Relaxed crystal structures

Ta5Ga3 (P63/mcm), relaxed in r2SCAN:
{"group": "P6_3/mcm", "cell": {"a": 7.683, "c": 5.255}, "sites": [["Ta", "4d", "1/3", "2/3", 0], ["Ta", "6g", 0.2476, 0, 0.25], ["Ga", "6g", 0.6057, 0, 0.25]]}

TaSi2 (P6222), relaxed in PBE:
{"group": "P6_222", "cell": {"a": 4.805, "c": 6.598}, "sites": [["Ta", "3d", 0.5, 0, 0.5], ["Si", "6j", 0.1589, 0.3178, 0.5]]}

Ta2RuPtSn2 (P-4m2), relaxed in r2SCAN:
{"group": "P-4m2", "cell": {"a": 4.377, "c": 6.219}, "sites": [["Ru", "1a", 0, 0, 0], ["Pt", "1c", 0.5, 0.5, 0.5], ["Ta", "2g", 0, 0.5, 0.2439], ["Sn", "2g", 0, 0.5, 0.7552]]}

TaPtSn (F-43m), relaxed in r2SCAN:
{"group": "F-43m", "cell": {"a": 6.259}, "sites": [["Ta", "4a", 0, 0, 0], ["Sn", "4b", 0.5, 0.5, 0.5], ["Pt", "4c", 0.25, 0.25, 0.25]]}

Ta2RuPdSn2 (P-4m2), relaxed in r2SCAN:
{"group": "P-4m2", "cell": {"a": 4.367, "c": 6.211}, "sites": [["Ru", "1a", 0, 0, 0], ["Pd", "1c", 0.5, 0.5, 0.5], ["Ta", "2g", 0, 0.5, 0.2397], ["Sn", "2g", 0, 0.5, 0.7487]]}

MgTa2Pt2Sn (P-4m2), relaxed in r2SCAN:
{"group": "P-4m2", "cell": {"a": 4.378, "c": 6.184}, "sites": [["Mg", "1a", 0, 0, 0], ["Sn", "1c", 0.5, 0.5, 0.5], ["Ta", "1b", 0.5, 0.5, 0], ["Ta", "1d", 0, 0, 0.5], ["Pt", "2g", 0, 0.5, 0.2493]]}

Ta2RuPtSn2 (P-4m2), relaxed in PBE:
{"group": "P-4m2", "cell": {"a": 4.403, "c": 6.259}, "sites": [["Ru", "1a", 0, 0, 0], ["Pt", "1c", 0.5, 0.5, 0.5], ["Ta", "2g", 0, 0.5, 0.2441], ["Sn", "2g", 0, 0.5, 0.7556]]}
